Relaxed structures from a DFT study of these cases:
- interstitial H in WSi2 (I4/mmm)
- off-center H on W's site in WSi2 (I4/mmm)
- off-center H on Si's site in WSi2 (I4/mmm)

They can include metastable forms and reference structures, such as a clean host or a free molecule. Learned potentials proposed many of the starting structures, and made any amorphous part.

A periodic cell (HSi150W75), relaxed in r2SCAN:
226
Lattice="-16.0581 0 0 0 16.0581 0 8.029 8.029 -11.7061" pbc="T T T"
W -8.029 8.037 -11.703
W -8.029 20.868 -11.703
Si -6.418 9.641 -10.414
Si -3.205 9.641 -10.415
Si 0 9.637 -10.416
Si 3.205 9.641 -10.415
Si 6.418 9.641 -10.414
Si -6.423 12.847 -10.417
Si -3.211 12.848 -10.417
Si 0 12.848 -10.416
Si 3.211 12.848 -10.417
Si 6.423 12.847 -10.417
Si -6.423 16.057 -10.417
Si -3.211 16.057 -10.417
Si 0 16.057 -10.416
Si 3.211 16.057 -10.417
Si 6.423 16.057 -10.417
Si -6.418 19.264 -10.414
Si -3.205 19.264 -10.415
Si 0 19.268 -10.416
Si 3.205 19.264 -10.415
Si 6.418 19.264 -10.414
Si -6.409 22.481 -10.402
Si -3.207 22.481 -10.415
Si 0 22.481 -10.417
Si 3.207 22.481 -10.415
Si 6.409 22.481 -10.402
Si -8.029 8.032 -9.088
Si -4.814 8.033 -9.09
Si -1.605 8.029 -9.092
Si 1.605 8.029 -9.092
Si 4.814 8.033 -9.09
Si -8.029 11.242 -9.092
Si -4.816 11.243 -9.092
Si -1.605 11.243 -9.092
Si 1.605 11.243 -9.092
Si 4.816 11.243 -9.092
Si -8.029 14.452 -9.093
Si -4.817 14.452 -9.093
Si -1.606 14.452 -9.092
Si 1.606 14.452 -9.092
Si 4.817 14.452 -9.093
Si -8.029 17.662 -9.092
Si -4.816 17.662 -9.092
Si -1.605 17.662 -9.092
Si 1.605 17.662 -9.092
Si 4.816 17.662 -9.092
Si -8.029 20.872 -9.088
Si -4.814 20.872 -9.09
Si -1.605 20.875 -9.092
Si 1.605 20.875 -9.092
Si 4.814 20.872 -9.09
W -9.635 6.423 -7.806
W -6.423 6.423 -7.806
W -3.212 6.423 -7.805
W 0 6.423 -7.805
W 3.212 6.423 -7.805
W -9.635 9.635 -7.805
W -6.423 9.635 -7.805
W -3.211 9.635 -7.804
W 0 9.635 -7.804
W 3.211 9.635 -7.804
W -9.635 12.846 -7.804
W -6.423 12.846 -7.804
W -3.211 12.847 -7.803
W 0 12.847 -7.801
W 3.211 12.847 -7.803
W -9.635 16.058 -7.804
W -6.423 16.058 -7.804
W -3.211 16.058 -7.803
W 0 16.057 -7.801
W 3.211 16.058 -7.803
W -9.635 19.27 -7.805
W -6.423 19.27 -7.805
W -3.211 19.27 -7.804
W 0 19.269 -7.804
W 3.211 19.27 -7.804
Si -11.241 4.818 -6.515
Si -8.029 4.818 -6.515
Si -4.817 4.818 -6.515
Si -1.606 4.818 -6.515
Si 1.606 4.818 -6.515
Si -11.241 8.029 -6.515
Si -8.029 8.029 -6.515
Si -4.817 8.029 -6.515
Si -1.606 8.029 -6.515
Si 1.606 8.029 -6.515
Si -11.24 11.24 -6.516
Si -8.029 11.241 -6.516
Si -4.818 11.24 -6.516
Si -1.606 11.24 -6.516
Si 1.606 11.24 -6.516
Si -11.239 14.452 -6.516
Si -8.029 14.452 -6.516
Si -4.819 14.452 -6.516
Si -1.607 14.452 -6.515
Si 1.607 14.452 -6.515
Si -11.24 17.664 -6.516
Si -8.029 17.664 -6.516
Si -4.818 17.664 -6.516
Si -1.606 17.665 -6.516
Si 1.606 17.665 -6.516
Si -9.635 6.423 -5.191
Si -6.424 6.423 -5.191
Si -3.212 6.423 -5.191
Si 0 6.423 -5.191
Si 3.212 6.423 -5.191
Si -9.633 9.632 -5.192
Si -6.425 9.632 -5.192
Si -3.214 9.632 -5.192
Si 0 9.631 -5.193
Si 3.214 9.632 -5.192
Si -9.633 12.846 -5.192
Si -6.425 12.846 -5.192
Si -3.213 12.847 -5.194
Si 0 12.847 -5.192
Si 3.213 12.847 -5.194
Si -9.633 16.059 -5.192
Si -6.425 16.059 -5.192
Si -3.213 16.058 -5.194
Si 0 16.058 -5.192
Si 3.213 16.058 -5.194
Si -9.633 19.272 -5.192
Si -6.425 19.272 -5.192
Si -3.214 19.273 -5.192
Si 0 19.273 -5.193
Si 3.214 19.273 -5.192
W -11.24 4.818 -3.903
W -8.029 4.818 -3.903
W -4.818 4.818 -3.903
W -1.606 4.818 -3.902
W 1.606 4.818 -3.902
W -11.24 8.028 -3.903
W -8.029 8.028 -3.903
W -4.818 8.028 -3.903
W -1.606 8.029 -3.902
W 1.606 8.029 -3.902
W -11.238 11.238 -3.904
W -8.029 11.239 -3.903
W -4.82 11.238 -3.904
W -1.607 11.238 -3.903
W 1.607 11.238 -3.903
W -11.239 14.452 -3.902
W -8.029 14.452 -3.902
W -4.819 14.452 -3.902
W -1.609 14.452 -3.893
W 1.609 14.452 -3.893
W -11.238 17.667 -3.904
W -8.029 17.665 -3.903
W -4.82 17.667 -3.904
W -1.607 17.666 -3.903
W 1.607 17.666 -3.903
Si -12.844 3.217 -2.614
Si -9.633 3.214 -2.614
Si -6.425 3.214 -2.614
Si -3.214 3.217 -2.614
Si 0 3.217 -2.614
Si -12.846 6.423 -2.613
Si -9.634 6.423 -2.613
Si -6.424 6.423 -2.613
Si -3.212 6.423 -2.613
Si 0 6.423 -2.613
Si -12.844 9.63 -2.614
Si -9.633 9.632 -2.614
Si -6.425 9.632 -2.614
Si -3.214 9.63 -2.614
Si 0 9.63 -2.614
Si -12.829 12.822 -2.626
Si -9.631 12.844 -2.615
Si -6.427 12.844 -2.615
Si -3.23 12.822 -2.626
Si 0 12.82 -2.63
Si -12.829 16.082 -2.626
Si -9.631 16.061 -2.615
Si -6.427 16.061 -2.615
Si -3.23 16.082 -2.626
Si 0 16.085 -2.63
Si -14.448 1.614 -1.29
Si -11.234 1.611 -1.288
Si -8.029 1.608 -1.289
Si -4.824 1.611 -1.288
Si -1.61 1.614 -1.29
Si -14.452 4.819 -1.289
Si -11.239 4.819 -1.289
Si -8.029 4.819 -1.289
Si -4.819 4.819 -1.289
Si -1.607 4.819 -1.289
Si -14.452 8.028 -1.289
Si -11.239 8.027 -1.289
Si -8.029 8.027 -1.289
Si -4.819 8.027 -1.289
Si -1.607 8.028 -1.289
Si -14.448 11.232 -1.29
Si -11.234 11.235 -1.288
Si -8.029 11.238 -1.289
Si -4.824 11.235 -1.288
Si -1.61 11.232 -1.29
Si -14.307 14.452 -1.327
Si -11.227 14.452 -1.291
Si -8.029 14.452 -1.289
Si -4.831 14.452 -1.291
Si -1.751 14.452 -1.327
H 0 14.452 -0.908
W -12.845 0.002 0
W -9.635 0.001 0
W -6.423 0.001 0
W -3.213 0.002 0
W -12.845 3.212 0
W -9.634 3.213 0.001
W -6.424 3.213 0.001
W -3.213 3.212 0
W 0 3.209 -0.001
W -12.846 6.423 0
W -9.634 6.423 0.001
W -6.424 6.423 0.001
W -3.212 6.423 0
W 0 6.423 0
W -12.845 9.635 0
W -9.634 9.633 0.001
W -6.424 9.633 0.001
W -3.213 9.635 0
W 0 9.637 -0.001
W -12.845 12.844 0
W -9.635 12.845 0
W -6.423 12.845 0
W -3.213 12.844 0

A periodic cell (HSi150W74), relaxed in r2SCAN:
225
Lattice="-16.0581 0 0 0 16.0581 0 8.029 8.029 -11.7061" pbc="T T T"
W -4.825 8.029 -11.703
W 4.825 8.029 -11.703
W -8.029 11.233 -11.703
W -8.029 20.883 -11.703
H -8.029 8.029 -10.469
Si -6.383 9.675 -10.454
Si 6.383 9.675 -10.454
Si -6.383 22.441 -10.454
Si 6.383 22.441 -10.454
Si -3.209 9.647 -10.413
Si 0 9.636 -10.419
Si 3.209 9.647 -10.413
Si -6.412 12.849 -10.413
Si -3.21 12.848 -10.42
Si 0 12.848 -10.418
Si 3.21 12.848 -10.42
Si 6.412 12.849 -10.413
Si -6.423 16.058 -10.419
Si -3.211 16.058 -10.418
Si 0 16.058 -10.416
Si 3.211 16.058 -10.418
Si 6.423 16.058 -10.419
Si -6.412 19.267 -10.413
Si -3.21 19.268 -10.42
Si 0 19.269 -10.418
Si 3.21 19.268 -10.42
Si 6.412 19.267 -10.413
Si -3.209 22.47 -10.413
Si 0 22.481 -10.419
Si 3.209 22.47 -10.413
Si -4.82 8.029 -9.103
Si -1.608 8.029 -9.092
Si 1.608 8.029 -9.092
Si 4.82 8.029 -9.103
Si -8.029 11.238 -9.103
Si -4.816 11.242 -9.096
Si -1.603 11.244 -9.093
Si 1.603 11.244 -9.093
Si 4.816 11.242 -9.096
Si -8.029 14.451 -9.092
Si -4.815 14.455 -9.093
Si -1.605 14.453 -9.092
Si 1.605 14.453 -9.092
Si 4.815 14.455 -9.093
Si -8.029 17.666 -9.092
Si -4.815 17.661 -9.093
Si -1.605 17.663 -9.092
Si 1.605 17.663 -9.092
Si 4.815 17.661 -9.093
Si -8.029 20.878 -9.103
Si -4.816 20.874 -9.096
Si -1.603 20.873 -9.093
Si 1.603 20.873 -9.093
Si 4.816 20.874 -9.096
Si -8.029 8.029 -8.94
W -9.632 6.426 -7.817
W -6.426 6.426 -7.817
W -3.213 6.421 -7.803
W 0 6.424 -7.805
W 3.213 6.421 -7.803
W -9.632 9.632 -7.817
W -6.426 9.632 -7.817
W -3.213 9.637 -7.803
W 0 9.634 -7.805
W 3.213 9.637 -7.803
W -9.637 12.845 -7.803
W -6.421 12.845 -7.803
W -3.211 12.848 -7.804
W 0 12.848 -7.802
W 3.211 12.848 -7.804
W -9.634 16.058 -7.805
W -6.424 16.058 -7.805
W -3.21 16.058 -7.802
W 0 16.058 -7.796
W 3.21 16.058 -7.802
W -9.637 19.271 -7.803
W -6.421 19.271 -7.803
W -3.211 19.269 -7.804
W 0 19.268 -7.802
W 3.211 19.269 -7.804
Si -11.247 4.811 -6.514
Si -8.029 4.809 -6.516
Si -4.811 4.811 -6.514
Si -1.606 4.817 -6.515
Si 1.606 4.817 -6.515
Si -11.249 8.029 -6.516
Si -8.029 8.029 -6.47
Si -4.809 8.029 -6.516
Si -1.605 8.029 -6.515
Si 1.605 8.029 -6.515
Si -11.247 11.247 -6.514
Si -8.029 11.249 -6.516
Si -4.811 11.247 -6.514
Si -1.606 11.241 -6.515
Si 1.606 11.241 -6.515
Si -11.241 14.452 -6.515
Si -8.029 14.453 -6.515
Si -4.817 14.452 -6.515
Si -1.606 14.452 -6.511
Si 1.606 14.452 -6.511
Si -11.241 17.664 -6.515
Si -8.029 17.663 -6.515
Si -4.817 17.664 -6.515
Si -1.606 17.664 -6.511
Si 1.606 17.664 -6.511
Si -9.641 6.417 -5.189
Si -6.417 6.417 -5.189
Si -3.21 6.422 -5.19
Si 0 6.423 -5.191
Si 3.21 6.422 -5.19
Si -9.641 9.641 -5.189
Si -6.417 9.641 -5.189
Si -3.21 9.636 -5.19
Si 0 9.636 -5.191
Si 3.21 9.636 -5.19
Si -9.636 12.848 -5.19
Si -6.422 12.848 -5.19
Si -3.209 12.849 -5.188
Si 0 12.844 -5.19
Si 3.209 12.849 -5.188
Si -9.636 16.058 -5.191
Si -6.423 16.058 -5.191
Si -3.214 16.058 -5.19
Si 0 16.058 -5.18
Si 3.214 16.058 -5.19
Si -9.636 19.268 -5.19
Si -6.422 19.268 -5.19
Si -3.209 19.267 -5.188
Si 0 19.272 -5.19
Si 3.209 19.267 -5.188
W -11.242 4.816 -3.902
W -8.029 4.819 -3.904
W -4.816 4.816 -3.902
W -1.607 4.817 -3.904
W 1.607 4.817 -3.904
W -11.239 8.029 -3.904
W -8.029 8.029 -3.905
W -4.819 8.029 -3.904
W -1.606 8.029 -3.901
W 1.606 8.029 -3.901
W -11.242 11.242 -3.902
W -8.029 11.239 -3.904
W -4.816 11.242 -3.902
W -1.607 11.241 -3.904
W 1.607 11.241 -3.904
W -11.241 14.451 -3.904
W -8.029 14.453 -3.901
W -4.817 14.451 -3.904
W -1.602 14.456 -3.892
W 1.602 14.456 -3.892
W -11.241 17.665 -3.904
W -8.029 17.664 -3.901
W -4.817 17.665 -3.904
W -1.602 17.66 -3.892
W 1.602 17.66 -3.892
Si -12.864 3.194 -2.604
Si -9.635 3.212 -2.613
Si -6.423 3.212 -2.613
Si -3.194 3.194 -2.604
Si 0 3.214 -2.608
Si -12.846 6.423 -2.613
Si -9.635 6.423 -2.613
Si -6.423 6.423 -2.613
Si -3.212 6.423 -2.613
Si 0 6.421 -2.614
Si -12.846 9.635 -2.613
Si -9.635 9.635 -2.613
Si -6.423 9.635 -2.613
Si -3.212 9.635 -2.613
Si 0 9.637 -2.614
Si -9.635 12.846 -2.613
Si -6.423 12.846 -2.613
Si 0 12.844 -2.608
Si -12.864 12.864 -2.604
Si -3.194 12.864 -2.604
Si -12.844 16.058 -2.608
Si -9.637 16.058 -2.614
Si -6.421 16.058 -2.614
Si -3.214 16.058 -2.608
Si 0 16.058 -2.6
Si -11.245 1.617 -1.294
Si -8.029 1.608 -1.288
Si -4.814 1.617 -1.294
Si -14.441 4.814 -1.294
Si -11.236 4.823 -1.291
Si -8.029 4.818 -1.288
Si -4.823 4.823 -1.291
Si -1.617 4.814 -1.294
Si -14.451 8.029 -1.288
Si -11.24 8.029 -1.288
Si -8.029 8.029 -1.286
Si -4.818 8.029 -1.288
Si -1.608 8.029 -1.288
Si -14.441 11.245 -1.294
Si -11.236 11.236 -1.291
Si -8.029 11.24 -1.288
Si -4.823 11.236 -1.291
Si -1.617 11.245 -1.294
Si -11.245 14.441 -1.294
Si -4.814 14.441 -1.294
Si -8.029 14.451 -1.288
Si -14.503 1.555 -1.242
Si -1.555 1.555 -1.242
Si -14.503 14.503 -1.242
Si -1.555 14.503 -1.242
W -9.652 0 0.001
W -6.406 0 0.001
W -12.831 3.228 -0.001
W -9.631 3.212 -0.001
W -6.427 3.212 -0.001
W -3.228 3.228 -0.001
W -12.846 6.427 -0.001
W -9.634 6.425 0
W -6.425 6.425 0
W -3.212 6.427 -0.001
W 0 6.406 0.001
W -12.846 9.631 -0.001
W -9.634 9.634 0
W -6.425 9.634 0
W -3.212 9.631 -0.001
W 0 9.652 0.001
W -12.831 12.831 -0.001
W -9.631 12.846 -0.001
W -6.427 12.846 -0.001
W -3.228 12.831 -0.001

A periodic cell (HSi150W74), relaxed in r2SCAN:
225
Lattice="-16.0581 0 0 0 16.0581 0 8.029 8.029 -11.7061" pbc="T T T"
Si -6.463 22.524 -10.455
Si 6.463 22.524 -10.455
Si -6.417 9.596 -10.417
Si -3.211 9.643 -10.41
Si 0 9.634 -10.418
Si 3.211 9.643 -10.41
Si 6.417 9.596 -10.417
Si -6.41 12.843 -10.413
Si -3.208 12.849 -10.417
Si 0 12.847 -10.418
Si 3.208 12.849 -10.417
Si 6.41 12.843 -10.413
Si -6.422 16.059 -10.419
Si -3.212 16.06 -10.419
Si 0 16.059 -10.417
Si 3.212 16.06 -10.419
Si 6.422 16.059 -10.419
Si -6.414 19.277 -10.414
Si -3.215 19.273 -10.42
Si 0 19.269 -10.418
Si 3.215 19.273 -10.42
Si 6.414 19.277 -10.414
Si -3.213 22.467 -10.412
Si 0 22.479 -10.418
Si 3.213 22.467 -10.412
Si -8.029 8.035 -9.107
Si -4.808 8.022 -9.09
Si -1.607 8.028 -9.091
Si 1.607 8.028 -9.091
Si 4.808 8.022 -9.09
Si -8.029 11.234 -9.092
Si -4.827 11.227 -9.096
Si -1.605 11.241 -9.092
Si 1.605 11.241 -9.092
Si 4.827 11.227 -9.096
Si -8.029 14.45 -9.093
Si -4.817 14.452 -9.093
Si -1.606 14.453 -9.092
Si 1.606 14.453 -9.092
Si 4.817 14.452 -9.093
Si -8.029 17.667 -9.093
Si -4.818 17.665 -9.094
Si -1.607 17.665 -9.093
Si 1.607 17.665 -9.093
Si 4.818 17.665 -9.094
Si -8.029 20.875 -9.097
Si -4.835 20.892 -9.102
Si -1.606 20.873 -9.093
Si 1.606 20.873 -9.093
Si 4.835 20.892 -9.102
W -9.631 6.428 -7.811
W -6.427 6.428 -7.811
W -3.211 6.422 -7.801
W 0 6.423 -7.804
W 3.211 6.422 -7.801
W -9.635 9.631 -7.806
W -6.423 9.631 -7.806
W -3.21 9.636 -7.801
W 0 9.634 -7.805
W 3.21 9.636 -7.801
W -9.634 12.842 -7.805
W -6.424 12.842 -7.805
W -3.214 12.844 -7.807
W 0 12.847 -7.804
W 3.214 12.844 -7.807
W -9.634 16.057 -7.806
W -6.425 16.057 -7.806
W -3.212 16.058 -7.804
W 0 16.058 -7.798
W 3.212 16.058 -7.804
W -9.635 19.271 -7.802
W -6.423 19.271 -7.802
W -3.214 19.272 -7.806
W 0 19.268 -7.802
W 3.214 19.272 -7.806
Si -11.239 4.818 -6.517
Si -8.029 4.815 -6.515
Si -4.819 4.818 -6.517
Si -1.607 4.817 -6.516
Si 1.607 4.817 -6.516
Si -11.245 8.029 -6.511
Si -8.029 8.029 -6.524
Si -4.813 8.029 -6.511
Si -1.605 8.029 -6.514
Si 1.605 8.029 -6.514
Si -11.241 11.24 -6.513
Si -8.029 11.242 -6.511
Si -4.817 11.24 -6.513
Si -1.606 11.241 -6.515
Si 1.606 11.241 -6.515
Si -11.24 14.45 -6.518
Si -4.818 14.45 -6.518
Si -8.029 14.45 -6.516
Si -1.607 14.45 -6.515
Si 1.607 14.45 -6.515
Si -11.239 17.665 -6.518
Si -8.029 17.664 -6.516
Si -4.819 17.665 -6.518
Si -1.609 17.665 -6.516
Si 1.609 17.665 -6.516
Si -9.635 6.424 -5.193
Si -6.423 6.424 -5.193
Si -3.213 6.423 -5.19
Si 0 6.424 -5.192
Si 3.213 6.423 -5.19
Si -9.637 9.636 -5.189
Si -6.421 9.636 -5.189
Si -3.211 9.636 -5.188
Si 0 9.636 -5.191
Si 3.211 9.636 -5.188
Si -9.635 12.843 -5.191
Si -6.423 12.843 -5.191
Si -3.212 12.846 -5.191
Si 0 12.842 -5.193
Si 3.212 12.846 -5.191
Si -9.634 16.057 -5.194
Si -6.424 16.057 -5.194
Si -3.217 16.057 -5.196
Si 0 16.058 -5.182
Si 3.217 16.057 -5.196
Si -9.634 19.27 -5.192
Si -6.424 19.27 -5.192
Si -3.214 19.268 -5.195
Si 0 19.27 -5.196
Si 3.214 19.268 -5.195
W -11.241 4.817 -3.901
W -8.029 4.819 -3.903
W -4.817 4.817 -3.901
W -1.606 4.814 -3.902
W 1.606 4.814 -3.902
W -11.241 8.029 -3.902
W -8.029 8.029 -3.907
W -4.818 8.029 -3.902
W -1.605 8.028 -3.901
W 1.605 8.028 -3.901
W -11.243 11.243 -3.899
W -8.029 11.239 -3.903
W -4.815 11.243 -3.899
W -1.606 11.242 -3.904
W 1.606 11.242 -3.904
W -11.238 14.449 -3.907
W -4.82 14.449 -3.907
W -8.029 14.451 -3.903
W -1.604 14.455 -3.899
W 1.604 14.455 -3.899
W -11.239 17.665 -3.906
W -8.029 17.663 -3.902
W -4.819 17.665 -3.906
W -1.608 17.661 -3.891
W 1.608 17.661 -3.891
Si -12.844 3.214 -2.617
Si -9.632 3.213 -2.614
Si -6.426 3.213 -2.614
Si -3.215 3.214 -2.617
Si 0 3.229 -2.626
Si -12.845 6.425 -2.613
Si -9.635 6.424 -2.613
Si -6.423 6.424 -2.613
Si -3.213 6.425 -2.613
Si 0 6.423 -2.614
Si -12.846 9.636 -2.612
Si -9.636 9.636 -2.612
Si -6.422 9.636 -2.612
Si -3.212 9.636 -2.612
Si 0 9.639 -2.613
Si -9.635 12.844 -2.613
Si -6.423 12.844 -2.613
Si 0 12.845 -2.61
Si -12.864 12.862 -2.603
Si -3.194 12.862 -2.603
Si -12.828 16.037 -2.62
Si -3.23 16.037 -2.62
Si 0 16.046 -2.61
Si -9.634 16.055 -2.615
Si -6.424 16.055 -2.615
Si -14.365 1.582 -1.301
Si -11.235 1.613 -1.296
Si -8.029 1.605 -1.288
Si -4.823 1.613 -1.296
Si -1.693 1.582 -1.301
Si -14.438 4.819 -1.293
Si -11.237 4.818 -1.286
Si -8.029 4.818 -1.288
Si -4.821 4.818 -1.286
Si -1.62 4.819 -1.293
Si -14.451 8.031 -1.288
Si -11.241 8.031 -1.287
Si -8.029 8.031 -1.289
Si -4.818 8.031 -1.287
Si -1.607 8.031 -1.288
Si -14.443 11.249 -1.292
Si -11.244 11.243 -1.286
Si -8.029 11.24 -1.287
Si -4.815 11.243 -1.286
Si -1.615 11.249 -1.292
Si -11.242 14.438 -1.292
Si -8.029 14.449 -1.288
Si -4.816 14.438 -1.292
Si -14.5 14.504 -1.25
Si -1.558 14.504 -1.25
H 0 1.443 -0.506
W -12.846 -0.001 0
W -9.651 -0.001 0
W -6.407 -0.001 0
W -3.212 -0.001 0
W -12.845 3.215 -0.001
W -9.633 3.211 0
W -6.425 3.211 0
W -3.213 3.215 -0.001
W 0 3.158 -0.008
W -12.848 6.423 0
W -9.634 6.424 0
W -6.424 6.424 0
W -3.21 6.423 0
W 0 6.398 -0.002
W -12.849 9.631 0
W -9.635 9.635 0.001
W -6.423 9.635 0.001
W -3.209 9.631 0
W 0 9.649 0
W -12.839 12.841 0
W -9.631 12.847 0
W -6.427 12.847 0
W -3.219 12.841 0
W 0 12.857 0.001

A periodic cell (HSi149W75), relaxed in r2SCAN:
225
Lattice="-16.0581 0 0 0 16.0581 0 8.029 8.029 -11.7061" pbc="T T T"
W -7.985 8.073 -11.673
W 4.773 8.073 -11.673
W -7.985 20.831 -11.673
W 4.773 20.831 -11.673
Si 6.423 22.481 -10.571
Si -6.441 9.617 -10.417
Si -3.217 9.631 -10.418
Si 0.005 9.631 -10.418
Si 3.23 9.617 -10.417
Si 6.423 9.624 -10.413
Si -6.427 12.841 -10.418
Si -3.213 12.845 -10.418
Si 0.001 12.845 -10.418
Si 3.216 12.841 -10.418
Si 6.423 12.843 -10.416
Si -6.427 16.063 -10.418
Si -3.213 16.059 -10.418
Si 0.001 16.059 -10.418
Si 3.216 16.063 -10.418
Si 6.423 16.062 -10.416
Si -6.441 19.288 -10.417
Si -3.217 19.274 -10.418
Si 0.005 19.274 -10.418
Si 3.23 19.288 -10.417
Si 6.423 19.28 -10.413
Si -6.434 22.481 -10.413
Si -3.215 22.481 -10.416
Si 0.004 22.481 -10.416
Si 3.222 22.481 -10.413
Si -8.043 8.015 -9.104
Si -4.822 8.028 -9.095
Si -1.606 8.028 -9.094
Si 1.61 8.028 -9.095
Si 4.832 8.015 -9.104
Si -8.03 11.236 -9.095
Si -4.821 11.237 -9.096
Si -1.606 11.238 -9.095
Si 1.609 11.237 -9.096
Si 4.818 11.236 -9.095
Si -8.03 14.452 -9.094
Si -4.82 14.452 -9.095
Si -1.606 14.452 -9.097
Si 1.609 14.452 -9.095
Si 4.818 14.452 -9.094
Si -8.03 17.669 -9.095
Si -4.821 17.667 -9.096
Si -1.606 17.667 -9.095
Si 1.609 17.667 -9.096
Si 4.818 17.669 -9.095
Si -8.043 20.89 -9.104
Si -4.822 20.876 -9.095
Si -1.606 20.876 -9.094
Si 1.61 20.876 -9.095
Si 4.832 20.89 -9.104
W -9.635 6.423 -7.813
W -6.419 6.423 -7.793
W -3.21 6.423 -7.802
W -0.001 6.423 -7.802
W 3.207 6.423 -7.793
W -9.635 9.639 -7.793
W -6.42 9.638 -7.8
W -3.211 9.635 -7.804
W -0.001 9.635 -7.804
W 3.208 9.638 -7.8
W -9.635 12.848 -7.802
W -6.424 12.847 -7.804
W -3.213 12.845 -7.809
W 0.002 12.845 -7.809
W 3.212 12.847 -7.804
W -9.635 16.057 -7.802
W -6.424 16.058 -7.804
W -3.213 16.06 -7.809
W 0.002 16.06 -7.809
W 3.212 16.058 -7.804
W -9.635 19.265 -7.793
W -6.42 19.266 -7.8
W -3.211 19.27 -7.804
W -0.001 19.27 -7.804
W 3.208 19.266 -7.8
Si -11.241 4.817 -6.518
Si -8.029 4.817 -6.518
Si -4.819 4.818 -6.514
Si -1.606 4.817 -6.513
Si 1.607 4.818 -6.514
Si -11.241 8.03 -6.518
Si -8.029 8.03 -6.518
Si -4.819 8.029 -6.514
Si -1.606 8.03 -6.513
Si 1.607 8.029 -6.514
Si -11.241 11.239 -6.514
Si -8.029 11.239 -6.514
Si -4.818 11.24 -6.514
Si -1.606 11.243 -6.515
Si 1.607 11.24 -6.514
Si -11.241 14.452 -6.513
Si -8.028 14.452 -6.513
Si -4.815 14.452 -6.515
Si -1.606 14.452 -6.531
Si 1.603 14.452 -6.515
Si -11.241 17.665 -6.514
Si -8.029 17.665 -6.514
Si -4.818 17.665 -6.514
Si -1.606 17.662 -6.515
Si 1.607 17.665 -6.514
Si -9.635 6.423 -5.198
Si -6.422 6.423 -5.191
Si -3.211 6.423 -5.19
Si -0.001 6.423 -5.19
Si 3.21 6.423 -5.191
Si -9.635 9.637 -5.191
Si -6.421 9.637 -5.191
Si -3.211 9.638 -5.189
Si -0.001 9.638 -5.189
Si 3.209 9.637 -5.191
Si -9.635 12.847 -5.19
Si -6.42 12.847 -5.189
Si -3.211 12.847 -5.189
Si 0 12.847 -5.189
Si 3.208 12.847 -5.189
Si -9.635 16.057 -5.19
Si -6.42 16.058 -5.189
Si -3.211 16.058 -5.189
Si 0 16.058 -5.189
Si 3.208 16.058 -5.189
Si -9.635 19.268 -5.191
Si -6.421 19.268 -5.191
Si -3.211 19.267 -5.189
Si -0.001 19.267 -5.189
Si 3.209 19.268 -5.191
W -11.24 4.818 -3.901
W -8.029 4.818 -3.901
W -4.816 4.816 -3.901
W -1.606 4.817 -3.902
W 1.605 4.816 -3.901
W -11.24 8.029 -3.901
W -8.029 8.029 -3.901
W -4.816 8.03 -3.901
W -1.606 8.03 -3.902
W 1.605 8.03 -3.901
W -11.242 11.242 -3.901
W -8.028 11.242 -3.901
W -4.815 11.243 -3.901
W -1.606 11.243 -3.906
W 1.603 11.243 -3.901
W -11.242 14.452 -3.902
W -8.028 14.452 -3.902
W -4.815 14.452 -3.906
W -1.606 14.452 -3.928
W 1.604 14.452 -3.906
W -11.242 17.663 -3.901
W -8.028 17.663 -3.901
W -4.815 17.662 -3.901
W -1.606 17.662 -3.906
W 1.603 17.662 -3.901
Si -12.849 3.209 -2.612
Si -9.635 3.21 -2.612
Si -6.421 3.209 -2.612
Si -3.203 3.199 -2.607
Si -0.008 3.199 -2.607
Si -12.848 6.423 -2.612
Si -9.635 6.423 -2.613
Si -6.421 6.423 -2.612
Si -3.21 6.423 -2.611
Si -0.002 6.423 -2.611
Si -12.849 9.637 -2.612
Si -9.635 9.637 -2.612
Si -6.421 9.637 -2.612
Si -3.203 9.647 -2.607
Si -0.008 9.647 -2.607
Si -9.635 12.848 -2.611
Si -12.859 12.855 -2.607
Si -6.411 12.855 -2.607
Si -3.18 12.878 -2.583
Si -0.032 12.878 -2.583
Si -12.859 16.05 -2.607
Si -6.411 16.05 -2.607
Si -3.18 16.026 -2.583
Si -0.032 16.026 -2.583
Si -9.635 16.056 -2.611
H -1.606 14.452 -2.166
Si -1.606 1.532 -1.282
Si -14.452 1.606 -1.292
Si -11.245 1.601 -1.29
Si -8.025 1.601 -1.29
Si -4.817 1.606 -1.292
Si -14.457 4.814 -1.29
Si -11.243 4.815 -1.29
Si -8.027 4.815 -1.29
Si -4.812 4.814 -1.29
Si -1.606 4.81 -1.289
Si -14.457 8.033 -1.29
Si -11.243 8.031 -1.29
Si -8.027 8.031 -1.29
Si -4.812 8.033 -1.29
Si -1.606 8.037 -1.289
Si -14.452 11.241 -1.292
Si -11.245 11.246 -1.29
Si -8.025 11.246 -1.29
Si -4.817 11.241 -1.292
Si -1.606 11.314 -1.282
Si -14.526 14.452 -1.282
Si -11.248 14.452 -1.289
Si -8.021 14.452 -1.289
Si -4.744 14.452 -1.282
W -9.635 -0.001 0
W -12.846 3.212 0
W -9.635 3.21 -0.001
W -6.424 3.212 0
W -3.207 3.219 -0.002
W -0.005 3.219 -0.002
W -12.848 6.423 -0.001
W -9.635 6.423 -0.002
W -6.422 6.423 -0.001
W -3.211 6.423 0
W -0.001 6.423 0
W -12.846 9.635 0
W -9.635 9.636 -0.001
W -6.424 9.635 0
W -3.207 9.627 -0.002
W -0.005 9.627 -0.002
W -9.635 12.847 0
W -12.839 12.851 -0.002
W -6.431 12.851 -0.002
W -12.839 16.053 -0.002
W -6.431 16.053 -0.002
